Relaxed structures: P63/mmc Zr2InN(0001) on Cmcm YGe(111)

7 cells of Zr2InN(0001) on 2 of YGe(111), with [1-100] along [1-10]; the film is strained by +1.5% and −3.1% in the plane and +0.5% along its normal. The learned potential PET-MAD placed the film on the substrate, for up to three pairs of terminations. DFT then relaxed up to 6 Å on each side of the interface, with the rest of the substrate held and the rest of the film rigid, and the same atoms of each slab alone.

The interface (20 Ge, 14 In, 14 N, 20 Y and 28 Zr atoms), relaxed in r2SCAN+rVV10:
96
Lattice="5.7545 0 0 -2.5766 11.1899 0 0 0 40.32" pbc="T T F"
Ge 4.675 0.444 6.631
Ge 0.51 6.039 6.631
Y 0.297 3.143 6.88
Y 1.886 8.738 6.88
Ge 3.187 2.414 7.443
Y 3.339 5.412 7.446
Ge -0.979 8.009 7.443
Y -0.827 11.007 7.446
Ge 4.79 3.333 9.484
Ge 0.624 8.928 9.484
Y 4.556 0.382 9.613
Y 0.39 5.977 9.613
Y 1.802 2.559 10.22
Y 3.391 8.154 10.22
Ge 3.139 5.21 10.371
Ge -1.027 10.805 10.371
Ge 3.223 0.515 12.252
Ge -0.943 6.11 12.252
Y 4.551 3.161 12.402
Y 0.386 8.756 12.402
Y 1.805 5.33 13.026
Y -2.361 10.925 13.026
Ge 1.544 2.381 13.177
Ge 3.133 7.976 13.177
Ge 3.215 3.324 15.141
Ge -0.799 8.916 15.116
Y 3.004 0.396 15.308
Y -1.217 6.022 15.263
Y 0.212 2.675 15.836
Ge 1.572 5.252 15.877
Y 1.967 8.223 15.895
Ge -2.439 10.849 15.87
Y 2.91 3.437 18.126
Y -0.724 9.094 18.067
Y 0.448 5.76 18.392
Y 5.259 0.212 18.492
Ge 3.512 6.427 18.731
Ge 2.023 8.39 18.934
Ge -0.215 3.068 19.019
Ge 2.522 0.598 19.071
Zr 4.214 4.899 21.129
Zr 4.082 1.737 21.194
Zr 1.282 3.317 21.238
Zr 1.418 6.565 21.233
Zr -1.556 8.102 21.17
Zr 1.37 9.765 21.209
Zr 1.13 0.095 21.332
N 3.072 0.142 22.529
N 0.262 1.74 22.512
N 3.201 3.333 22.522
N 0.364 4.929 22.48
N 3.293 6.52 22.469
N 0.405 8.119 22.466
N 3.31 9.695 22.512
Zr -0.65 3.341 23.724
Zr 2.281 4.945 23.724
Zr -0.577 6.525 23.71
Zr 2.335 8.127 23.743
Zr 4.98 0.136 23.758
Zr 2.174 1.738 23.772
Zr -0.494 9.704 23.762
In 1.135 0.163 26.223
In 4.055 1.762 26.223
In 1.22 3.36 26.223
In 4.141 4.959 26.223
In 1.306 6.557 26.223
In -1.528 8.156 26.223
In 1.392 9.755 26.223
Zr 4.999 0.138 28.7
Zr 2.165 1.737 28.7
Zr -0.67 3.335 28.7
Zr 2.251 4.934 28.7
Zr -0.584 6.532 28.7
Zr 2.337 8.131 28.7
Zr -0.498 9.729 28.7
N 3.082 0.139 29.978
N 0.247 1.737 29.978
N 3.167 3.336 29.978
N 0.333 4.934 29.978
N 3.253 6.533 29.978
N 0.419 8.132 29.978
N 3.339 9.73 29.978
Zr 1.163 0.138 31.213
Zr 4.084 1.736 31.213
Zr 1.249 3.335 31.213
Zr 4.17 4.933 31.213
Zr 1.335 6.532 31.213
Zr -1.499 8.13 31.213
Zr 1.421 9.729 31.213
In 5.027 0.108 33.722
In 2.193 1.706 33.722
In -0.641 3.305 33.722
In 2.279 4.903 33.722
In -0.556 6.502 33.722
In 2.365 8.101 33.722
In -0.47 9.699 33.722

The strained slab of P63/mmc Zr2InN(0001) alone (14 In, 14 N and 28 Zr atoms), relaxed in r2SCAN+rVV10:
56
Lattice="5.7545 0 0 -2.5766 11.1899 0 0 0 25.6" pbc="T T F"
Zr 1.141 0.136 6.578
Zr 4.061 1.734 6.578
Zr 1.226 3.333 6.578
Zr 4.147 4.932 6.578
Zr 1.312 6.53 6.578
Zr -1.522 8.129 6.578
Zr 1.398 9.727 6.578
N 3.064 0.139 7.829
N 0.23 1.737 7.829
N 3.15 3.336 7.829
N 0.316 4.935 7.829
N 3.236 6.533 7.829
N 0.402 8.132 7.829
N 3.322 9.73 7.829
Zr 4.978 0.146 9.059
Zr 2.144 1.744 9.059
Zr -0.691 3.343 9.059
Zr 2.23 4.941 9.059
Zr -0.605 6.54 9.059
Zr 2.316 8.139 9.059
Zr -0.519 9.737 9.059
In 1.119 0.168 11.543
In 4.039 1.766 11.543
In 1.205 3.365 11.543
In 4.125 4.963 11.543
In 1.291 6.562 11.543
In -1.543 8.161 11.543
In 1.377 9.759 11.543
Zr 4.984 0.142 14.02
Zr 2.149 1.741 14.02
Zr -0.685 3.34 14.02
Zr 2.235 4.938 14.02
Zr -0.599 6.537 14.02
Zr 2.321 8.135 14.02
Zr -0.513 9.734 14.02
N 3.066 0.143 15.298
N 0.232 1.742 15.298
N 3.152 3.34 15.298
N 0.318 4.939 15.298
N 3.238 6.537 15.298
N 0.404 8.136 15.298
N 3.324 9.735 15.298
Zr 1.148 0.142 16.532
Zr 4.068 1.741 16.532
Zr 1.234 3.339 16.532
Zr 4.154 4.938 16.532
Zr 1.32 6.536 16.532
Zr -1.514 8.135 16.532
Zr 1.406 9.734 16.532
In 5.012 0.112 19.042
In 2.177 1.711 19.042
In -0.657 3.309 19.042
In 2.263 4.908 19.042
In -0.571 6.506 19.042
In 2.349 8.105 19.042
In -0.485 9.704 19.042

The interface (20 Ge, 14 In, 14 N, 20 Y and 28 Zr atoms), relaxed in r2SCAN+rVV10:
96
Lattice="5.7545 0 0 -2.5766 11.1899 0 0 0 40.32" pbc="T T F"
Ge 4.675 0.444 6.724
Ge 0.51 6.039 6.724
Y 0.297 3.143 6.973
Y 1.886 8.738 6.973
Ge 3.187 2.414 7.536
Y 3.339 5.412 7.539
Ge -0.979 8.009 7.536
Y -0.827 11.007 7.539
Ge 4.79 3.333 9.577
Ge 0.624 8.928 9.577
Y 4.556 0.382 9.706
Y 0.39 5.977 9.706
Y 1.802 2.559 10.313
Y 3.391 8.154 10.313
Ge 3.139 5.21 10.464
Ge -1.027 10.805 10.464
Ge 3.223 0.515 12.345
Ge -0.943 6.11 12.345
Y 4.551 3.161 12.495
Y 0.386 8.756 12.495
Y 1.805 5.33 13.119
Y -2.361 10.925 13.119
Ge 1.544 2.381 13.27
Ge 3.133 7.976 13.27
Ge 3.242 3.284 15.164
Ge -0.946 8.885 15.184
Y 2.969 0.341 15.275
Y -1.191 5.943 15.304
Y 0.225 2.534 15.93
Y 1.807 8.13 15.91
Ge 1.58 5.181 16.032
Ge 3.168 10.77 16.04
Ge 1.575 0.474 17.918
Ge 3.192 6.104 18.006
Y 2.993 3.161 18.141
Y -1.159 8.749 18.235
Y 0.271 5.337 18.601
Y 1.778 10.964 18.632
Ge 0.045 2.364 18.847
Ge 1.618 8.025 18.798
In 2.709 2.028 21.137
In 2.694 5.257 21.053
In -0.099 10.169 21.138
In -0.317 3.814 21.248
In -0.214 7.08 21.152
In 2.85 8.707 21.162
In -0.166 0.721 21.286
Zr 1.769 7.044 23.606
Zr 1.845 10.244 23.633
Zr 1.613 0.642 23.681
Zr 4.517 2.252 23.708
Zr 1.679 3.834 23.653
Zr -1.175 5.457 23.654
Zr -1.063 8.639 23.666
N 3.513 0.645 24.933
N 0.684 2.254 24.915
N 3.585 3.867 24.922
N 0.758 5.456 24.912
N 3.675 7.05 24.917
N 0.854 8.648 24.904
N -1.994 10.246 24.926
Zr 5.426 0.664 26.18
Zr 2.592 2.262 26.18
Zr -0.242 3.861 26.18
Zr 2.678 5.46 26.18
Zr -0.156 7.058 26.18
Zr 2.764 8.657 26.18
Zr -0.07 10.255 26.18
In 1.559 0.694 28.658
In 4.479 2.292 28.658
In 1.645 3.891 28.658
In -1.189 5.489 28.658
In 1.731 7.088 28.658
In -1.103 8.686 28.658
In 1.817 10.285 28.658
Zr 5.437 0.658 31.134
Zr 2.602 2.256 31.134
Zr -0.232 3.855 31.134
Zr 2.688 5.454 31.134
Zr -0.146 7.052 31.134
Zr 2.774 8.651 31.134
Zr -0.06 10.249 31.134
N 3.517 0.66 32.339
N 0.683 2.258 32.339
N 3.603 3.857 32.339
N 0.768 5.455 32.339
N 3.689 7.054 32.339
N 0.854 8.652 32.339
N -1.98 10.251 32.339
Zr 1.584 0.669 33.642
Zr 4.504 2.267 33.642
Zr 1.67 3.866 33.642
Zr -1.165 5.464 33.642
Zr 1.755 7.063 33.642
Zr -1.079 8.662 33.642
Zr 1.841 10.26 33.642

The strained slab of P63/mmc Zr2InN(0001) alone (14 In, 14 N and 28 Zr atoms), relaxed in r2SCAN+rVV10:
56
Lattice="5.7545 0 0 -2.5766 11.1899 0 0 0 25.6" pbc="T T F"
In 5.458 0.631 6.537
In 2.624 2.23 6.537
In -0.211 3.828 6.537
In 2.709 5.427 6.537
In -0.125 7.025 6.537
In 2.795 8.624 6.537
In -0.039 10.223 6.537
Zr 1.602 0.648 9.05
Zr 4.522 2.247 9.05
Zr 1.688 3.845 9.05
Zr -1.147 5.444 9.05
Zr 1.774 7.042 9.05
Zr -1.061 8.641 9.05
Zr 1.86 10.239 9.05
N 3.513 0.655 10.326
N 0.679 2.254 10.326
N 3.599 3.852 10.326
N 0.765 5.451 10.326
N 3.685 7.049 10.326
N 0.85 8.648 10.326
N -1.984 10.246 10.326
Zr 5.428 0.66 11.58
Zr 2.594 2.259 11.58
Zr -0.24 3.857 11.58
Zr 2.68 5.456 11.58
Zr -0.154 7.055 11.58
Zr 2.766 8.653 11.58
Zr -0.069 10.252 11.58
In 1.561 0.69 14.057
In 4.481 2.289 14.057
In 1.647 3.887 14.057
In -1.187 5.486 14.057
In 1.733 7.084 14.057
In -1.101 8.683 14.057
In 1.819 10.281 14.057
Zr 5.439 0.654 16.534
Zr 2.604 2.253 16.534
Zr -0.23 3.852 16.534
Zr 2.69 5.45 16.534
Zr -0.144 7.049 16.534
Zr 2.776 8.647 16.534
Zr -0.058 10.246 16.534
N 3.519 0.656 17.738
N 0.684 2.255 17.738
N 3.604 3.853 17.738
N 0.77 5.452 17.738
N 3.69 7.05 17.738
N 0.856 8.649 17.738
N -1.978 10.247 17.738
Zr 1.585 0.665 19.042
Zr 4.506 2.264 19.042
Zr 1.671 3.862 19.042
Zr -1.163 5.461 19.042
Zr 1.757 7.059 19.042
Zr -1.077 8.658 19.042
Zr 1.843 10.257 19.042
